Relaxed surfaces of SnP2O7 (P63/m)

Miller indices refer to the conventional cell with roughly a = 5.0 Å, c = 12.7 Å. A slab's termination, or an adsorbate's site, needn't be the most stable one. Unless it was free, the lattice is the bulk crystal's, which may come from another functional.

A (21-30) slab (98 O, 28 P and 14 Sn atoms), relaxed in r2SCAN+rVV10 with the first 52 atoms held:
140
Lattice="12.7009 0 0 0 13.1294 0 0 0 27.2423" pbc="T T F"
P 1.613 0.938 11.455
O 3.175 0.938 11.455
P 4.738 0.938 11.455
Sn 0 3.751 11.997
Sn 6.35 3.751 11.997
O 1.197 8.383 12.013
O 5.153 8.383 12.013
O 7.547 12.249 11.981
O 11.504 12.249 11.981
P 7.963 6.565 12.538
O 9.526 6.565 12.538
P 11.088 6.565 12.538
O 7.547 2.302 12.767
O 11.504 2.302 12.767
O 1.197 10.8 12.751
O 5.153 10.8 12.751
O 1.197 0.512 12.851
O 5.153 0.512 12.851
O 7.547 5.143 12.867
O 11.504 5.143 12.867
P 1.613 9.378 13.08
O 3.175 9.378 13.08
P 4.738 9.378 13.08
O 1.197 3.694 13.637
O 5.153 3.694 13.637
O 7.547 7.56 13.605
O 11.504 7.56 13.605
Sn 0 12.192 13.621
Sn 6.35 12.192 13.621
P 7.963 1.876 14.163
O 9.526 1.876 14.163
P 11.088 1.876 14.163
O 1.197 6.111 14.375
O 5.153 6.111 14.375
O 7.547 10.742 14.391
O 11.504 10.742 14.391
O 7.547 0.454 14.491
O 11.504 0.454 14.491
O 1.197 8.952 14.475
O 5.153 8.952 14.475
P 1.613 4.689 14.704
O 3.175 4.689 14.704
P 4.738 4.689 14.704
O 7.547 2.871 15.229
O 11.504 2.871 15.229
Sn 0 7.503 15.246
Sn 6.35 7.503 15.246
O 1.197 12.134 15.262
O 5.153 12.134 15.262
P 7.963 10.316 15.787
O 9.526 10.316 15.787
P 11.088 10.316 15.787
O 1.619 9.493 6.952
O 4.731 9.493 6.952
O 7.921 3.279 7.83
O 11.13 3.279 7.83
O 1.027 11.815 7.779
O 5.324 11.815 7.779
P 1.684 10.369 8.102
P 4.667 10.369 8.102
O 3.175 10.77 8.608
O 1.611 4.474 8.876
O 4.739 4.474 8.876
Sn 6.396 12.912 8.969
Sn 12.655 12.912 8.969
P 8.04 2.803 9.193
P 11.011 2.803 9.193
O 7.324 1.367 9.445
O 11.728 1.367 9.445
O 1.009 6.91 9.351
O 5.341 6.91 9.351
O 0.969 9.926 9.426
O 5.382 9.926 9.426
O 7.849 11.67 9.554
O 11.202 11.67 9.554
O 9.526 2.372 9.651
P 1.69 5.551 9.849
P 4.66 5.551 9.849
O 3.175 6.091 10.182
O 7.545 3.667 10.362
O 11.507 3.667 10.362
Sn 0.149 8.325 10.37
Sn 6.201 8.325 10.37
O 1.276 12.984 10.423
O 5.074 12.984 10.423
P 7.999 11.17 10.997
P 11.053 11.17 10.997
O 1.169 2.319 11.1
O 5.181 2.319 11.1
O 7.586 7.045 11.131
O 11.465 7.045 11.131
O 7.427 9.785 11.175
O 11.625 9.785 11.175
O 1.123 5.267 11.276
O 5.228 5.267 11.276
O 9.526 10.974 11.265
O 3.175 0.28 15.977
O 7.473 5.987 15.967
O 11.578 5.987 15.967
O 1.076 1.469 16.068
O 5.274 1.469 16.068
O 1.236 4.209 16.111
O 5.115 4.209 16.111
O 7.52 8.935 16.142
O 11.531 8.935 16.142
P 1.648 0.084 16.246
P 4.702 0.084 16.246
O 7.626 11.399 16.819
O 11.425 11.399 16.819
Sn 6.499 2.928 16.873
Sn 12.552 2.928 16.873
O 1.194 7.586 16.88
O 5.156 7.586 16.88
O 9.526 5.163 17.06
P 8.041 5.703 17.394
P 11.011 5.703 17.394
O 3.175 8.882 17.591
O 1.499 12.713 17.689
O 4.851 12.713 17.689
O 7.319 1.327 17.816
O 11.732 1.327 17.816
O 0.973 9.887 17.797
O 5.377 9.887 17.797
O 7.36 4.344 17.891
O 11.692 4.344 17.891
P 1.69 8.451 18.05
P 4.661 8.451 18.05
Sn 0.046 11.471 18.273
Sn 6.305 11.471 18.273
O 7.962 6.78 18.366
O 11.09 6.78 18.366
O 9.526 0.484 18.634
P 8.034 0.885 19.14
P 11.017 0.885 19.14
O 1.571 7.975 19.413
O 4.78 7.975 19.413
O 7.377 12.569 19.463
O 11.674 12.569 19.463
O 7.97 1.761 20.29
O 11.081 1.761 20.29

A (21-30) slab (154 O, 44 P and 22 Sn atoms), relaxed in r2SCAN+rVV10 with the first 74 atoms held:
220
Lattice="12.7009 0 0 0 13.1294 0 0 0 33.7397" pbc="T T F"
P 7.963 1.876 14.163
O 9.526 1.876 14.163
P 11.088 1.876 14.163
O 1.197 6.111 14.375
O 5.153 6.111 14.375
O 7.547 10.742 14.391
O 11.504 10.742 14.391
O 7.547 0.454 14.491
O 11.504 0.454 14.491
O 1.197 8.952 14.475
O 5.153 8.952 14.475
P 1.613 4.689 14.704
O 3.175 4.689 14.704
P 4.738 4.689 14.704
O 7.547 2.871 15.229
O 11.504 2.871 15.229
Sn 0 7.503 15.246
Sn 6.35 7.503 15.246
O 1.197 12.134 15.262
O 5.153 12.134 15.262
P 7.963 10.316 15.787
O 9.526 10.316 15.787
P 11.088 10.316 15.787
O 1.197 1.422 16
O 5.153 1.422 16
O 7.547 6.053 16.016
O 11.504 6.053 16.016
O 1.197 4.263 16.1
O 5.153 4.263 16.1
O 7.547 8.894 16.116
O 11.504 8.894 16.116
P 1.613 0 16.328
O 3.175 0 16.328
P 4.738 0 16.328
Sn 0 2.813 16.87
Sn 6.35 2.813 16.87
O 1.197 7.445 16.886
O 5.153 7.445 16.886
O 7.547 11.312 16.854
O 11.504 11.312 16.854
P 7.963 5.627 17.411
O 9.526 5.627 17.411
P 11.088 5.627 17.411
O 7.547 1.364 17.64
O 11.504 1.364 17.64
O 1.197 9.862 17.624
O 5.153 9.862 17.624
O 7.547 4.205 17.74
O 11.504 4.205 17.74
O 1.197 12.703 17.724
O 5.153 12.703 17.724
P 1.613 8.44 17.953
O 3.175 8.44 17.953
P 4.738 8.44 17.953
O 1.197 2.756 18.51
O 5.153 2.756 18.51
O 7.547 6.622 18.478
O 11.504 6.622 18.478
Sn 0 11.254 18.494
Sn 6.35 11.254 18.494
P 7.963 0.938 19.036
O 9.526 0.938 19.036
P 11.088 0.938 19.036
O 1.197 5.173 19.248
O 5.153 5.173 19.248
O 1.197 8.014 19.348
O 5.153 8.014 19.348
O 7.547 9.804 19.265
O 11.504 9.804 19.265
O 7.547 12.646 19.364
O 11.504 12.646 19.364
P 1.613 3.751 19.577
O 3.175 3.751 19.577
P 4.738 3.751 19.577
O 1.591 9.509 7.018
O 4.76 9.509 7.018
O 7.894 2.915 7.826
O 11.157 2.915 7.826
O 1.036 11.854 7.85
O 5.314 11.854 7.85
P 1.688 10.409 8.145
P 4.662 10.409 8.145
O 3.175 10.821 8.617
O 1.58 4.494 8.875
O 4.77 4.494 8.875
Sn 0.029 12.875 9.15
Sn 6.322 12.875 9.15
P 8.039 2.639 9.242
P 11.013 2.639 9.242
O 1.095 6.966 9.349
O 5.256 6.966 9.349
O 1.021 9.988 9.505
O 5.329 9.988 9.505
O 7.792 11.566 9.538
O 11.26 11.566 9.538
O 7.314 1.272 9.708
O 11.738 1.272 9.708
O 9.526 2.269 9.734
P 1.689 5.572 9.841
P 4.661 5.572 9.841
O 3.175 6.03 10.241
O 7.566 3.671 10.284
O 11.485 3.671 10.284
Sn 0.316 8.356 10.459
Sn 6.034 8.356 10.459
O 1.479 13.087 10.487
O 4.872 13.087 10.487
P 7.99 11.06 10.974
P 11.062 11.06 10.974
O 7.485 7.08 11.084
O 11.566 7.08 11.084
O 1.227 2.39 11.167
O 5.124 2.39 11.167
O 7.411 9.684 11.189
O 11.641 9.684 11.189
O 9.526 10.846 11.196
O 1.072 5.331 11.26
O 5.279 5.331 11.26
P 1.648 1.02 11.594
P 4.703 1.02 11.594
O 3.175 1.048 11.902
Sn 6.407 3.814 11.914
Sn 12.644 3.814 11.914
O 7.527 12.132 11.939
O 11.524 12.132 11.939
O 1.554 8.431 12.026
O 4.797 8.431 12.026
O 9.526 6.871 12.439
P 7.969 6.644 12.462
P 11.083 6.644 12.462
O 1.072 10.792 12.719
O 5.278 10.792 12.719
O 7.537 2.317 12.778
O 11.514 2.317 12.778
O 7.702 5.184 12.761
O 11.349 5.184 12.761
O 1.056 0.562 12.905
O 5.294 0.562 12.905
P 1.665 9.464 13.139
P 4.685 9.464 13.139
O 3.175 9.799 13.35
O 1.144 3.731 13.624
O 5.206 3.731 13.624
O 7.464 7.587 13.551
O 11.587 7.587 13.551
Sn 6.384 12.198 13.65
Sn 12.668 12.198 13.65
O 7.495 1.896 20.116
O 11.557 1.896 20.116
Sn 0.033 6.558 20.089
Sn 6.317 6.558 20.089
O 1.114 11.169 20.189
O 5.237 11.169 20.189
O 9.526 8.958 20.39
P 8.016 9.293 20.6
P 11.036 9.293 20.6
O 7.407 5.065 20.835
O 11.645 5.065 20.835
O 1.352 0.443 20.979
O 4.999 0.443 20.979
O 1.186 3.31 20.962
O 5.164 3.31 20.962
O 7.422 7.965 21.021
O 11.629 7.965 21.021
O 3.175 11.885 21.301
P 1.618 12.112 21.277
P 4.732 12.112 21.277
O 7.904 10.325 21.714
O 11.147 10.325 21.714
Sn 0.057 1.813 21.826
Sn 6.293 1.813 21.826
O 9.526 4.579 21.838
O 1.177 6.624 21.801
O 5.174 6.624 21.801
P 7.998 4.607 22.146
P 11.053 4.607 22.146
O 7.422 0.296 22.479
O 11.629 0.296 22.479
O 3.175 7.91 22.544
O 7.577 3.237 22.573
O 11.474 3.237 22.573
O 1.06 9.073 22.551
O 5.29 9.073 22.551
O 1.135 11.677 22.656
O 5.216 11.677 22.656
P 1.639 7.697 22.766
P 4.711 7.697 22.766
O 7.829 5.669 23.252
O 11.222 5.669 23.252
Sn 6.667 10.4 23.28
Sn 12.384 10.4 23.28
O 1.216 1.956 23.456
O 5.135 1.956 23.456
O 9.526 12.727 23.499
P 8.04 0.055 23.898
P 11.011 0.055 23.898
O 3.175 3.358 24.005
O 0.963 4.355 24.032
O 5.387 4.355 24.032
O 1.441 7.191 24.202
O 4.909 7.191 24.202
O 7.372 8.768 24.234
O 11.68 8.768 24.234
O 7.445 11.79 24.391
O 11.606 11.79 24.391
P 1.688 2.987 24.498
P 4.662 2.987 24.498
Sn 6.379 5.881 24.59
Sn 12.672 5.881 24.59
O 7.93 1.133 24.864
O 11.121 1.133 24.864
O 9.526 7.936 25.123
P 8.039 8.347 25.594
P 11.013 8.347 25.594
O 1.543 2.712 25.914
O 4.807 2.712 25.914
O 7.387 6.903 25.89
O 11.665 6.903 25.89
O 7.941 9.248 26.722
O 11.11 9.248 26.722
